Relaxed point defects in Cd2Al2O5 (Ima2)

Each is one defect in a periodic cell, named by the atoms that it adds and removes. Nearby atoms may have rearranged, and its site needn't be the most stable one. Unless it was free, the lattice is the bulk crystal's, which may come from another functional.

O in place of one Cd atom (Al20Cd19O51, charge -2), loosely relaxed in r2SCAN:
90
Lattice="-6.9406 2.7023 7.9706 6.9406 2.7023 7.9706 -6.9406 8.1068 -2.6569" pbc="T T T"
O -1.984 3.105 -0.143
Al -6.912 8.072 -0.057
Cd -5.417 5.281 -0.014
O -5.058 8.425 0.224
O -6.75 6.61 1.202
O -0.247 1.498 1.418
O -7.274 9.3 1.428
O -3.388 7.25 1.963
O -1.947 4.946 2.484
O -4.991 5.01 2.539
Cd -5.414 8.189 2.587
Cd -1.55 2.762 2.781
Cd -8.539 8.018 2.798
Cd -1.549 8.205 2.786
Al -3.448 5.735 2.876
O 0.305 3.895 3.811
O -6.677 6.858 3.841
O -0.257 6.569 4.059
O -7.209 9.585 4.079
O -10.305 9.932 4.518
O -3.474 6.188 4.609
O -5.02 3.098 5.114
O -1.987 3.128 5.105
O -1.972 8.486 5.138
Cd -5.454 5.264 5.245
O -8.93 7.668 5.154
O 1.938 2.263 5.269
Al 0.008 2.676 5.277
Cd 1.519 5.53 5.295
Al -6.966 8.098 5.29
Al 0.052 8.141 5.298
O -5.01 8.469 5.284
Cd -5.417 10.649 5.274
Cd -1.539 5.289 5.423
Cd -1.38 10.672 5.394
Al -3.509 2.35 5.529
Al 3.465 3.041 5.542
Al -3.469 7.711 5.545
Al -10.442 8.515 5.499
O 0.282 4.124 6.477
O -6.734 6.653 6.494
O 0.218 9.48 6.569
O -7.307 3.963 6.654
O -0.214 6.859 6.698
O -7.236 9.312 6.725
O 3.5 3.474 7.28
O -3.418 7.256 7.282
O -10.422 8.909 7.256
O -5.088 5.199 7.612
O -1.864 5.033 7.753
O -1.981 10.416 7.762
O -8.929 11.212 7.772
Al -7.02 5.358 7.918
Al 0.02 5.384 7.931
O 1.95 5.79 7.864
Cd -5.399 8.192 7.929
O -5.009 10.373 7.856
Al -6.946 10.79 7.93
Cd -1.532 8.231 8.018
Cd -1.624 2.828 8.074
Cd -8.503 7.989 8.083
Al 3.463 5.003 8.189
Al -3.414 5.685 8.208
Al -10.425 10.422 8.194
Al -3.49 11.161 8.164
O -4.398 4.175 8.52
O 0.262 3.924 9.141
O -6.678 6.839 9.133
O -0.263 6.598 9.378
O -7.212 9.574 9.372
O 3.441 4.593 9.924
O -3.444 6.244 9.915
O -3.499 11.624 9.888
O -5.002 8.507 10.518
O -1.98 8.529 10.484
Cd -5.377 5.185 10.559
Cd 1.52 5.536 10.64
Al -6.926 8.065 10.585
Al -0.039 8.108 10.583
Cd -5.415 10.683 10.623
Cd -1.556 5.283 10.759
Al -3.482 7.741 10.845
O 0.24 4.13 11.802
O -6.745 12.021 11.788
O -0.278 6.891 12.005
O -3.497 7.272 12.58
O -1.98 4.987 13.066
O -4.995 10.393 13.146
Al 0.033 5.394 13.301
Cd -1.587 8.203 13.381

O in place of one Cd atom (Al20Cd19O51, charge -4), relaxed in r2SCAN:
90
Lattice="-6.9406 2.7023 7.9706 6.9406 2.7023 7.9706 -6.9406 8.1068 -2.6569" pbc="T T T"
O -3.513 5.901 -0.342
O -1.928 3.053 -0.186
Al -6.929 8.095 -0.05
O -5.093 8.482 0.24
O -6.798 6.644 1.219
O -0.254 1.509 1.437
O -7.342 9.318 1.444
O -3.464 7.336 1.99
O -1.951 5.019 2.54
O -5.032 5.057 2.586
Cd -5.445 8.208 2.587
Cd -1.558 2.815 2.74
Cd -1.536 8.229 2.654
Al -3.481 5.813 2.847
Cd -8.68 8.085 2.876
O 0.302 3.915 3.809
O -6.802 6.922 3.85
O -10.34 9.261 3.963
O -0.203 6.598 4.089
O -7.238 9.64 4.091
O -3.497 6.212 4.618
O -5.005 3.149 5.126
O -2.011 3.16 5.114
O -1.982 8.509 5.09
O -5.026 8.509 5.179
Al -3.518 2.296 5.349
O 1.916 2.306 5.261
Al -0.014 2.701 5.259
Al -7.011 8.131 5.322
Al 0.031 8.163 5.31
Cd -5.462 10.698 5.277
Cd -1.359 10.698 5.34
Cd -5.401 5.271 5.389
Cd -1.562 5.326 5.378
Cd -8.502 5.567 5.443
Cd 1.542 5.587 5.356
O -8.916 7.75 5.43
Al 3.461 3.048 5.531
Al -3.492 7.768 5.496
Al -10.479 8.735 5.668
O -10.471 10.483 6.146
O 0.215 4.16 6.461
O -6.647 6.689 6.509
O 0.179 9.507 6.574
O -7.218 3.98 6.651
O -0.334 6.867 6.716
O -7.21 9.347 6.754
O 3.486 3.479 7.259
O -3.47 7.344 7.253
O -5.009 10.413 7.622
O -2 10.431 7.634
O -1.981 5.051 7.751
O 1.892 5.745 7.817
O -5.025 5.104 7.876
Al -6.86 5.34 7.934
Al -0.07 5.398 7.925
Cd -5.433 8.252 7.946
Al -3.506 11.2 7.932
Cd -1.648 2.826 7.973
Cd 1.425 7.963 7.977
Cd -1.565 8.281 8.022
Al -10.443 10.411 7.952
Al -6.963 10.818 7.951
Al 3.464 5.053 8.091
Cd -8.459 7.955 8.068
O -8.831 11.185 8.122
Al -3.494 5.783 8.163
O 0.132 3.961 9.129
O -6.689 6.875 9.167
O -0.289 6.625 9.38
O -7.05 9.594 9.408
O -3.562 11.726 9.551
O 3.447 4.685 9.808
O -3.445 6.213 9.92
Cd -5.394 5.207 10.533
O -4.957 8.535 10.549
O -2.013 8.561 10.47
Cd 1.533 5.585 10.608
Al -6.889 8.121 10.608
Al -0.065 8.162 10.623
Cd -1.531 5.26 10.75
Cd -5.248 10.745 10.767
Al -3.471 7.723 10.861
O 0.333 4.184 11.795
O -6.747 12.028 11.775
O -0.302 6.935 12.018
O -3.491 7.293 12.595
O -1.952 5.043 13.095
Al 0.058 5.414 13.283
O -5.037 10.459 13.367

O in place of one Cd atom (Al20Cd19O51, charge -1, atomic moments summing to 0.9 μB), loosely relaxed in r2SCAN:
90
Lattice="-6.9406 2.7023 7.9706 6.9406 2.7023 7.9706 -6.9406 8.1068 -2.6569" pbc="T T T"
O -1.98 3.104 -0.143
Cd -5.388 5.261 0.01
Al -6.92 8.1 -0.041
O -5.062 8.439 0.219
O -6.748 6.623 1.178
O -0.245 1.471 1.406
O -7.28 9.312 1.423
O -3.393 7.256 1.96
O -4.995 5.012 2.522
O -1.945 4.952 2.476
Cd -5.399 8.206 2.599
Cd -1.558 2.771 2.78
Cd -8.552 8.025 2.814
Cd -1.548 8.207 2.779
Al -3.449 5.738 2.868
O 0.294 3.909 3.821
O -6.679 6.858 3.822
O -0.263 6.582 4.06
O -7.211 9.585 4.073
O -10.31 9.934 4.522
O -3.47 6.189 4.603
O -5.022 3.102 5.115
O -1.983 3.126 5.106
Cd -5.449 5.268 5.237
O -8.925 7.67 5.157
O -1.961 8.487 5.152
O 1.931 2.277 5.257
Al 0.002 2.688 5.284
Cd 1.535 5.52 5.294
Al -6.96 8.098 5.287
Al 0.046 8.108 5.283
O -5.009 8.472 5.257
Cd -5.416 10.652 5.287
Cd -1.547 5.283 5.423
Cd -1.415 10.672 5.389
Al -3.508 2.353 5.53
Al 3.464 3.041 5.537
Al -3.47 7.713 5.538
Al -10.443 8.512 5.499
O 0.281 4.133 6.486
O -6.719 6.645 6.487
O 0.238 9.466 6.576
O -7.316 3.959 6.659
O -0.216 6.878 6.702
O -7.227 9.309 6.721
O 3.494 3.475 7.277
O -3.431 7.251 7.275
O -10.428 8.914 7.255
O -5.084 5.173 7.622
O -1.86 5.036 7.747
O -1.969 10.41 7.75
O -8.923 11.211 7.774
Al -7.027 5.353 7.913
Al 0.024 5.379 7.939
O 1.945 5.784 7.864
Cd -5.402 8.19 7.938
O -5.004 10.371 7.854
Al -6.94 10.786 7.936
Cd -1.565 8.223 8.04
Cd -1.626 2.826 8.083
Cd -8.506 7.991 8.08
Al 3.463 5.003 8.188
Al -3.409 5.686 8.203
Al -10.427 10.432 8.19
Al -3.483 11.157 8.162
O -4.399 4.157 8.501
O -6.677 6.813 9.139
O 0.264 3.935 9.16
O -0.268 6.617 9.364
O -7.209 9.565 9.373
O 3.446 4.592 9.924
O -3.445 6.235 9.91
O -3.495 11.625 9.887
O -5.006 8.5 10.515
O -1.978 8.531 10.466
Cd -5.374 5.202 10.576
Al -6.928 8.064 10.584
Al -0.043 8.107 10.582
Cd -5.405 10.68 10.627
Cd 1.523 5.532 10.653
Cd -1.553 5.278 10.761
Al -3.48 7.74 10.837
O 0.244 4.116 11.831
O -6.742 12.038 11.823
O -0.281 6.885 11.998
O -3.487 7.27 12.571
O -1.976 4.98 13.076
O -4.998 10.387 13.143
Al 0.031 5.405 13.304
Cd -1.589 8.205 13.382

O in place of one Cd atom (Al20Cd19O51, charge -3, atomic moments summing to 0.9 μB), loosely relaxed in r2SCAN:
90
Lattice="-6.9406 2.7023 7.9706 6.9406 2.7023 7.9706 -6.9406 8.1068 -2.6569" pbc="T T T"
O -3.504 5.916 -0.359
O -1.928 3.056 -0.182
Al -6.943 8.125 -0.031
O -5.101 8.487 0.252
O -6.806 6.643 1.179
O -0.249 1.497 1.436
O -7.351 9.319 1.449
O -3.456 7.336 1.984
O -1.949 5.022 2.528
O -5.036 5.062 2.565
Cd -5.433 8.225 2.595
Cd -1.564 2.819 2.735
Cd -1.537 8.225 2.668
Al -3.481 5.809 2.843
Cd -8.695 8.088 2.895
O 0.293 3.916 3.805
O -6.8 6.929 3.825
O -10.353 9.307 3.989
O -0.21 6.596 4.096
O -7.234 9.648 4.093
O -3.495 6.215 4.609
O -5.009 3.145 5.109
O -2.005 3.16 5.107
O -1.97 8.511 5.102
O -5.024 8.506 5.175
Al -3.516 2.304 5.342
O 1.907 2.32 5.263
Al -0.018 2.712 5.261
Cd 1.555 5.577 5.342
Al -6.998 8.129 5.314
Al 0.027 8.134 5.295
Cd -5.453 10.696 5.275
Cd -1.385 10.708 5.333
Cd -5.39 5.263 5.383
Cd -1.575 5.324 5.388
Cd -8.506 5.564 5.448
O -8.913 7.756 5.407
Al 3.462 3.047 5.528
Al -3.489 7.767 5.493
Al -10.479 8.716 5.669
O -10.46 10.483 6.175
O 0.21 4.18 6.458
O -6.649 6.679 6.495
O 0.216 9.513 6.567
O -7.227 3.973 6.653
O -0.331 6.902 6.731
O -7.212 9.342 6.752
O -3.478 7.331 7.246
O 3.483 3.484 7.257
O -5.005 10.409 7.635
O -1.987 10.427 7.619
O -1.977 5.051 7.748
O 1.888 5.742 7.826
O -5.027 5.093 7.872
Al -6.866 5.332 7.928
Al -0.066 5.396 7.929
Cd -5.427 8.249 7.944
Al -3.498 11.194 7.939
Cd -1.636 2.831 7.975
Cd 1.453 7.942 7.988
Al -10.455 10.411 8.009
Al -6.949 10.809 7.95
Al 3.464 5.052 8.099
Cd -8.458 7.953 8.073
Cd -1.61 8.273 8.054
O -8.834 11.177 8.088
Al -3.496 5.776 8.162
O 0.136 3.959 9.135
O -6.688 6.866 9.16
O -0.288 6.632 9.377
O -7.06 9.596 9.411
O -3.547 11.709 9.567
O 3.447 4.68 9.818
O -3.443 6.213 9.916
Cd -5.389 5.215 10.531
O -2.012 8.561 10.462
Cd 1.536 5.581 10.613
Al -6.896 8.117 10.606
Al -0.064 8.161 10.618
O -4.965 8.531 10.555
Cd -1.538 5.263 10.752
Cd -5.244 10.743 10.754
Al -3.472 7.723 10.858
O 0.315 4.176 11.806
O -6.739 12.035 11.794
O -0.301 6.936 12.014
O -3.481 7.289 12.59
O -1.951 5.034 13.093
Al 0.052 5.427 13.282
O -5.037 10.451 13.37

O in place of one Al atom (Al19Cd20O51, charge +1), loosely relaxed in r2SCAN:
90
Lattice="-6.9406 2.7023 7.9706 6.9406 2.7023 7.9706 -6.9406 8.1068 -2.6569" pbc="T T T"
O -1.981 3.15 -0.165
O -5.009 8.468 -0.205
Al -6.984 8.087 -0.018
Cd -5.417 5.348 0.059
O -0.239 1.385 1.272
O -6.696 6.775 1.314
O -7.177 9.443 1.296
O -3.468 7.33 1.916
O -4.99 5.003 2.47
O -1.948 5.004 2.472
Cd -8.485 7.98 2.727
Cd -5.411 8.256 2.689
Cd -1.525 8.255 2.693
Cd -1.547 2.827 2.769
Al -3.47 5.786 2.822
O 0.245 4.087 3.972
O -6.682 6.731 3.96
O -0.257 6.733 3.958
O -7.26 9.491 3.958
O -3.472 6.234 4.557
O -10.407 9.992 4.61
O -5.009 8.522 5.018
O -1.932 8.523 5.023
O -4.979 3.113 5.125
O -1.959 3.112 5.123
O -8.867 7.706 5.196
O 1.923 2.361 5.254
Al -0.018 2.714 5.308
Cd -5.381 5.307 5.321
Cd -1.56 5.306 5.321
Cd -8.421 5.534 5.349
Cd 1.484 5.537 5.343
Al -6.913 8.102 5.279
Al -0.026 8.101 5.282
Al -3.471 7.803 5.434
Cd -5.393 10.667 5.379
Cd -1.54 10.67 5.38
Al -3.469 2.343 5.53
Al 3.471 3.114 5.55
Al -10.408 8.447 5.525
O -6.615 6.738 6.635
O -0.319 6.729 6.632
O -7.15 9.403 6.623
O 0.211 9.401 6.627
O -7.096 4.071 6.66
O 0.141 4.072 6.664
O -3.469 7.597 7.158
O 3.473 3.506 7.318
O -10.407 8.899 7.262
O -4.63 4.841 7.574
O -2.382 4.834 7.557
O 1.989 5.852 7.8
O -4.996 10.426 7.818
O -1.941 10.426 7.821
O -8.866 11.172 7.759
Al -7.136 5.441 7.95
Al -6.892 10.791 7.95
O -3.496 5.447 8.027
Al 0.21 5.443 7.953
Cd -8.457 8.046 8.032
Cd -5.425 2.745 8.084
Cd -1.514 2.758 8.08
Cd -5.294 8.151 8.116
Cd -1.638 8.151 8.109
Al -10.407 10.454 8.146
Al 3.474 5.047 8.198
Al -3.469 11.175 8.179
O 0.251 4.088 9.241
O -6.666 6.703 9.257
O -0.268 6.703 9.254
O -7.181 9.479 9.283
O -6.7 12.142 9.268
O 3.47 4.627 9.937
O -3.469 11.611 9.925
O -3.468 6.08 10.411
O -4.978 8.501 10.515
O -1.956 8.499 10.512
Al -6.931 8.109 10.601
Al -0.007 8.107 10.602
Cd -5.406 5.266 10.698
Cd -1.531 5.265 10.695
Cd 1.55 5.529 10.748
Cd -5.394 10.685 10.703
Al -3.467 7.719 10.958
O -0.242 6.788 11.939
O -6.622 12.196 11.931
O -3.468 7.435 12.752
O -1.925 5.059 13.214
O -5.01 10.411 13.168
Al 0.016 5.418 13.276

O in place of one Al atom (Al19Cd20O51, charge -1), loosely relaxed in r2SCAN:
90
Lattice="-6.9406 2.7023 7.9706 6.9406 2.7023 7.9706 -6.9406 8.1068 -2.6569" pbc="T T T"
O -1.979 3.153 -0.169
O -5.038 8.456 -0.13
Al -7.003 8.075 -0.042
O -6.786 6.6 1.158
O -0.267 1.532 1.405
O -7.187 9.295 1.41
O -3.472 7.349 1.918
O -1.963 5.022 2.417
O -4.992 5.025 2.453
Al -6.921 5.395 2.634
Al -0.001 5.389 2.647
Cd -5.402 8.31 2.636
Cd -1.531 8.293 2.69
Cd -1.585 2.825 2.788
Al -3.476 5.801 2.806
Cd -8.492 7.946 2.76
O 0.224 3.939 3.834
O -6.7 6.866 3.812
O -0.26 6.596 4.079
O -7.261 9.611 4.052
O -3.483 6.253 4.528
O -10.404 9.96 4.581
O -5.017 8.521 5.036
O -1.926 8.511 4.965
O -4.961 3.082 5.131
O -1.982 3.112 5.079
O -8.864 7.732 5.156
Cd -5.366 10.689 5.192
Al -0.041 2.728 5.28
Al 3.467 3.186 5.303
Al -6.903 8.12 5.266
Al -0.023 8.124 5.257
Cd -1.575 10.684 5.334
O 1.873 2.42 5.371
Cd -5.276 5.266 5.421
Cd -8.371 5.549 5.396
Cd 1.411 5.556 5.358
Al -3.466 7.823 5.426
Al -3.457 2.31 5.517
Cd -1.673 5.353 5.479
Al -10.409 8.442 5.516
O 0.072 4.21 6.534
O -6.641 6.634 6.514
O 0.203 9.576 6.458
O -7.127 9.292 6.729
O -7.033 3.968 6.785
O -0.277 6.898 6.753
O -3.444 7.557 7.117
O 3.507 3.517 7.234
O -10.412 8.9 7.254
O -2.201 4.852 7.701
O -4.574 4.865 7.751
O -1.953 10.426 7.759
O -8.875 11.148 7.761
O 1.947 5.817 7.867
Cd 1.498 8.017 7.92
O -4.993 10.404 7.919
Al -6.865 10.782 7.925
Cd -5.376 2.797 8
Al 0.118 5.418 7.971
Al -7.118 5.454 7.96
Cd -5.266 8.144 8.015
Cd -1.543 2.753 8.105
Al 3.468 5.026 8.144
Cd -8.461 8.064 8.069
Al -10.424 10.449 8.144
Cd -1.691 8.121 8.153
Al -3.463 11.168 8.16
O -3.376 5.225 8.493
O 0.293 3.922 9.119
O -6.662 6.833 9.141
O -0.284 6.547 9.397
O -7.173 9.596 9.403
O 3.465 4.602 9.901
O -3.44 11.586 9.912
Cd -5.412 5.269 10.515
O -2 8.408 10.512
O -4.974 8.431 10.551
Cd -5.376 10.632 10.611
Cd -1.572 5.243 10.673
Cd 1.567 5.553 10.667
Al -3.486 7.729 11.135
O -3.513 5.967 11.221
O 0.221 4.164 11.775
O -6.612 12.067 11.772
O -0.168 6.92 12.061
O -3.477 7.69 12.944
O -1.877 5.118 13.233
Al 0.036 5.422 13.245
O -5.027 10.438 13.204

O in place of one Al atom (Al19Cd20O51, charge -3), loosely relaxed in r2SCAN:
90
Lattice="-6.9406 2.7023 7.9706 6.9406 2.7023 7.9706 -6.9406 8.1068 -2.6569" pbc="T T T"
O -1.978 3.148 -0.177
Al -7.038 8.075 -0.052
O -5.04 8.468 -0.079
Cd -5.433 5.31 -0.009
O -6.782 6.613 1.144
O -0.439 1.475 1.436
O -7.243 9.284 1.415
O -3.509 7.316 1.955
O -4.991 5.027 2.471
O -1.997 5.038 2.485
Al -0.007 5.378 2.641
Cd -5.44 8.287 2.581
Cd -8.528 7.925 2.719
Cd -1.538 8.265 2.655
Cd -1.589 2.838 2.772
Al -3.508 5.799 2.871
O 0.246 3.902 3.787
O -6.749 6.876 3.773
O -7.268 9.62 4.032
O -0.257 6.585 4.068
O -3.505 6.242 4.588
O -10.43 9.995 4.561
O -5.028 8.534 4.986
O -1.929 8.495 4.977
O -1.993 3.14 5.088
O -8.893 7.749 5.111
Al 0.01 2.713 5.235
O -4.967 3.166 5.186
Al 3.463 3.152 5.247
Al -6.916 8.119 5.227
Al 0.013 8.166 5.232
Cd -5.382 10.703 5.167
O 1.886 2.37 5.336
Cd -1.589 10.675 5.331
Cd -1.607 5.336 5.419
Cd -8.331 5.544 5.374
Cd 1.453 5.591 5.353
Al -3.488 7.843 5.425
Al -3.476 2.336 5.5
Al -10.417 8.478 5.484
Cd -5.09 5.295 5.836
O 0.239 9.628 6.419
O 0.178 4.177 6.476
O -6.69 6.696 6.46
O -7.228 3.93 6.7
O -0.131 6.985 6.69
O -7.16 9.309 6.703
O -3.541 7.583 7.113
O 3.494 3.5 7.198
O -10.437 8.92 7.227
O -1.791 5.509 7.654
O 1.963 5.799 7.845
O -1.994 10.331 7.787
Al 0.089 5.433 7.934
O -5.01 10.388 7.887
Al -6.883 10.785 7.934
O -8.831 11.054 7.949
Cd -5.364 2.904 7.986
O -5.256 5.051 8.028
Al -7.062 5.395 7.967
Cd -5.345 8.123 8.026
Cd -1.521 2.745 8.083
Al 3.481 5.007 8.117
Cd -1.704 7.997 8.135
Cd -8.49 8.051 8.055
Al -3.479 11.144 8.138
Al -10.431 10.441 8.184
O -2.532 4.589 8.547
O 0.276 3.928 9.109
O -6.808 6.899 9.149
O -0.168 6.598 9.39
O -7.129 9.585 9.415
O 3.454 4.572 9.877
O -3.472 11.627 9.879
Cd -5.333 5.298 10.284
O -2.022 8.399 10.46
Cd -1.573 5.224 10.577
Cd 1.56 5.563 10.647
Al 0.031 8.082 10.605
O -4.971 8.416 10.55
Cd -5.381 10.634 10.601
Al -3.48 7.717 11.124
O -3.517 5.965 11.203
O -6.639 12.07 11.744
O 0.275 4.169 11.772
O -0.239 6.875 11.997
O -3.453 7.674 12.929
O -4.996 10.457 13.084
O -1.918 5.039 13.17
Al -0.025 5.444 13.215

O in place of one Al atom (Al19Cd20O51, charge -5), loosely relaxed in r2SCAN:
90
Lattice="-6.9406 2.7023 7.9706 6.9406 2.7023 7.9706 -6.9406 8.1068 -2.6569" pbc="T T T"
O -1.96 3.128 -0.136
Al -7.069 8.055 -0.053
O -5.056 8.454 -0.098
O -6.83 6.612 1.16
O -0.449 1.442 1.426
O -7.266 9.267 1.41
O -3.446 7.332 1.865
O -4.976 4.998 2.29
O -1.97 4.972 2.358
Cd -5.418 8.263 2.51
Cd -1.515 8.29 2.634
Al -6.923 5.387 2.664
Al -0.015 5.373 2.666
Al -3.478 5.749 2.679
Cd -1.591 2.811 2.776
Cd -8.484 7.922 2.779
O 0.233 3.831 3.753
O -6.586 6.903 3.804
O -7.266 9.597 4.021
O -0.4 6.567 4.11
O -3.524 6.211 4.341
O -10.387 9.959 4.596
O -1.949 8.54 4.942
O -1.97 3.164 5.128
O -4.995 8.554 5.109
Cd -5.364 10.698 5.142
Al 0.022 2.72 5.237
O -8.851 7.75 5.186
Al -3.468 7.753 5.232
O -4.925 3.13 5.265
Al 3.491 3.132 5.29
Cd -8.323 5.517 5.319
Cd 1.461 5.581 5.276
Al -6.866 8.118 5.256
Al -0.044 8.119 5.254
Cd -1.587 10.694 5.293
O 1.906 2.302 5.415
Al -3.429 2.32 5.531
Al -10.4 8.442 5.532
Cd -1.765 5.404 5.676
Cd -5.045 5.296 5.781
O 0.284 4.168 6.434
O 0.185 9.587 6.45
O -6.661 6.677 6.484
O -7.209 3.943 6.689
O -0.257 6.94 6.728
O -3.391 6.995 6.745
O -7.145 9.343 6.689
O 3.496 3.51 7.239
O -10.404 8.903 7.258
O -8.881 11.193 7.748
O -2.028 10.282 7.786
Cd -5.417 2.804 7.937
O -1.718 4.874 7.859
Al 0.083 5.345 7.93
O 1.95 5.81 7.856
Cd 1.45 8.002 7.924
Al -6.827 10.766 7.933
O -5.206 4.932 8.027
Al -7.024 5.365 7.956
Cd -5.045 7.904 7.972
Cd -8.388 8.017 8.005
O -4.961 10.235 7.994
Cd -1.502 2.754 8.077
Al 3.47 5.02 8.143
Cd -1.825 7.971 8.102
Al -10.419 10.463 8.115
Al -3.488 11.123 8.169
O -6.695 6.897 9.135
O 0.459 3.898 9.172
O -3.465 7.208 9.319
O -0.256 6.593 9.374
O -7.204 9.583 9.4
O 3.429 4.547 9.905
O -3.428 11.621 9.903
Cd -2.013 5.345 9.991
Cd -5.286 5.346 10.253
Cd 1.453 5.55 10.63
Cd -5.382 10.635 10.583
O -5.076 8.505 10.915
O -1.86 8.466 10.886
Al -3.47 7.654 11.028
O -3.523 5.815 11.416
O 0.33 4.078 11.84
O -6.591 12.054 11.798
O -0.032 6.871 12.027
O -3.439 7.629 12.947
Al -0.007 5.429 13.198
O -5.029 10.471 13.238
O -1.863 5.042 13.31

O in place of one Al atom (Al19Cd20O51, charge -2, atomic moments summing to 0.9 μB), loosely relaxed in r2SCAN:
90
Lattice="-6.9406 2.7023 7.9706 6.9406 2.7023 7.9706 -6.9406 8.1068 -2.6569" pbc="T T T"
O -1.971 3.15 -0.168
O -5.045 8.471 -0.082
Cd -5.45 5.323 -0.024
Al -7.03 8.09 -0.044
O -6.79 6.619 1.15
O -0.421 1.475 1.432
O -7.233 9.296 1.417
O -3.491 7.334 1.944
O -5 5.031 2.424
O -1.994 5.037 2.493
Al -6.916 5.396 2.635
Cd -5.43 8.303 2.605
Cd -8.508 7.934 2.731
Cd -1.527 8.267 2.678
Cd -1.58 2.836 2.761
Al -3.514 5.802 2.846
O 0.244 3.931 3.809
O -6.718 6.876 3.783
O -0.226 6.62 4.039
O -7.244 9.618 4.04
O -3.504 6.23 4.572
O -10.398 10.015 4.591
O -5.002 8.528 5.032
O -1.928 8.499 4.985
O -1.983 3.117 5.097
O -8.889 7.753 5.116
Al 0.001 2.716 5.242
O -4.962 3.146 5.185
Al 3.461 3.164 5.246
Al -6.896 8.108 5.236
Al 0.002 8.16 5.246
Cd -5.372 10.7 5.189
O 1.881 2.395 5.347
Cd -1.569 5.317 5.276
Cd -1.593 10.683 5.341
Cd -8.336 5.551 5.381
Cd 1.448 5.586 5.358
Al -3.466 7.81 5.447
Al -3.469 2.326 5.512
Al -10.416 8.475 5.501
Cd -8.454 10.791 5.465
Cd -5.132 5.282 5.779
O 0.23 9.603 6.446
O 0.13 4.21 6.493
O -6.681 6.696 6.472
O -7.237 3.935 6.699
O -0.212 6.941 6.699
O -7.147 9.295 6.71
O -3.472 7.492 7.137
O 3.492 3.514 7.198
O -10.429 8.907 7.246
O -1.907 5.31 7.605
O 1.958 5.811 7.841
O -1.997 10.364 7.789
Al 0.113 5.443 7.933
O -5.005 10.384 7.866
Al -6.875 10.776 7.925
O -8.853 11.089 7.852
Cd -5.387 2.886 7.993
O -5.23 5.036 8.013
Al -7.04 5.399 7.964
Cd -5.312 8.104 8.001
Al 3.481 5.017 8.126
Cd -8.476 8.04 8.052
Cd -1.677 8.095 8.131
Al -3.487 11.162 8.147
Al -10.435 10.445 8.17
O -2.648 4.656 8.524
O 0.222 3.922 9.084
O -6.778 6.894 9.156
O -0.237 6.583 9.367
O -7.159 9.592 9.393
O 3.442 4.593 9.889
O -3.474 11.61 9.899
Cd -5.362 5.3 10.305
O -4.965 8.429 10.516
O -2.007 8.405 10.478
Al -6.931 8.09 10.593
Cd -5.393 10.637 10.617
Cd -1.537 5.241 10.653
Cd 1.561 5.578 10.676
Al -3.482 7.723 11.106
O -3.515 5.965 11.172
O 0.277 4.157 11.769
O -6.631 12.083 11.764
O -0.207 6.88 12.001
O -3.456 7.678 12.91
O -5.005 10.46 13.127
O -1.915 5.05 13.157
Al -0.011 5.441 13.232

O in place of one Al atom (Al19Cd20O51, charge -4, atomic moments summing to 0.9 μB), loosely relaxed in r2SCAN:
90
Lattice="-6.9406 2.7023 7.9706 6.9406 2.7023 7.9706 -6.9406 8.1068 -2.6569" pbc="T T T"
O -1.947 3.117 -0.138
Al -7.058 8.05 -0.055
O -5.062 8.412 -0.089
O -6.844 6.582 1.144
O -0.427 1.456 1.436
O -7.246 9.257 1.409
O -3.452 7.322 1.888
O -4.971 5.004 2.32
O -1.973 4.968 2.362
Cd -5.415 8.259 2.541
Al -6.885 5.365 2.641
Cd -1.524 8.299 2.633
Al -0.045 5.372 2.675
Al -3.47 5.749 2.72
Cd -1.619 2.801 2.788
Cd -8.486 7.943 2.764
O 0.201 3.83 3.762
O -6.656 6.883 3.78
O -7.278 9.594 4.022
O -0.404 6.565 4.109
O -3.513 6.188 4.4
O -10.393 9.967 4.601
O -5.016 8.528 5.045
O -1.959 8.53 4.951
O -1.981 3.149 5.131
Cd -5.362 10.68 5.137
Al 0.007 2.715 5.245
O -4.936 3.118 5.242
O -8.864 7.725 5.157
Al -0.027 8.118 5.225
Al 3.479 3.125 5.272
Cd 1.437 5.579 5.293
Al -3.484 7.754 5.257
Al -6.891 8.116 5.254
Cd -1.582 10.69 5.289
O 1.898 2.309 5.384
Cd -8.326 5.502 5.354
Al -3.442 2.31 5.532
Al -10.401 8.441 5.521
Cd -1.755 5.383 5.69
Cd -5.077 5.273 5.775
O 0.268 4.157 6.445
O 0.184 9.58 6.439
O -6.663 6.673 6.477
O -7.18 3.934 6.703
O -0.211 6.923 6.704
O -7.16 9.339 6.682
O -3.423 7.084 6.821
O 3.499 3.497 7.225
O -10.397 8.889 7.253
O -2.013 10.316 7.77
O -8.891 11.19 7.756
Cd -5.406 2.823 7.948
O -1.725 4.913 7.889
Al 0.092 5.333 7.942
O 1.96 5.8 7.853
Cd -1.686 8.046 7.943
Cd 1.489 7.99 7.925
Al -6.832 10.758 7.928
Al -7.006 5.374 7.971
Cd -5.063 7.918 8.008
Cd -8.389 8.013 8.01
O -4.962 10.226 7.99
Cd -1.512 2.777 8.074
O -5.176 4.975 8.061
Al 3.479 5.008 8.135
Al -10.418 10.44 8.128
Al -3.49 11.118 8.164
O -6.671 6.912 9.139
O 0.457 3.884 9.166
O -3.246 7.494 9.34
O -0.228 6.586 9.381
O -7.21 9.587 9.402
O 3.428 4.54 9.899
O -3.435 11.605 9.904
Cd -1.931 5.328 10.062
Cd -5.384 5.262 10.339
Cd 1.48 5.539 10.63
Cd -5.396 10.629 10.574
O -1.907 8.441 10.835
O -5.104 8.475 10.893
Al -3.531 7.66 11.097
O -3.559 5.853 11.341
O 0.322 4.089 11.82
O -6.609 12.053 11.78
O -0.061 6.889 12.031
O -3.445 7.627 12.956
Al -0.004 5.423 13.188
O -5.022 10.464 13.196
O -1.871 5.059 13.253
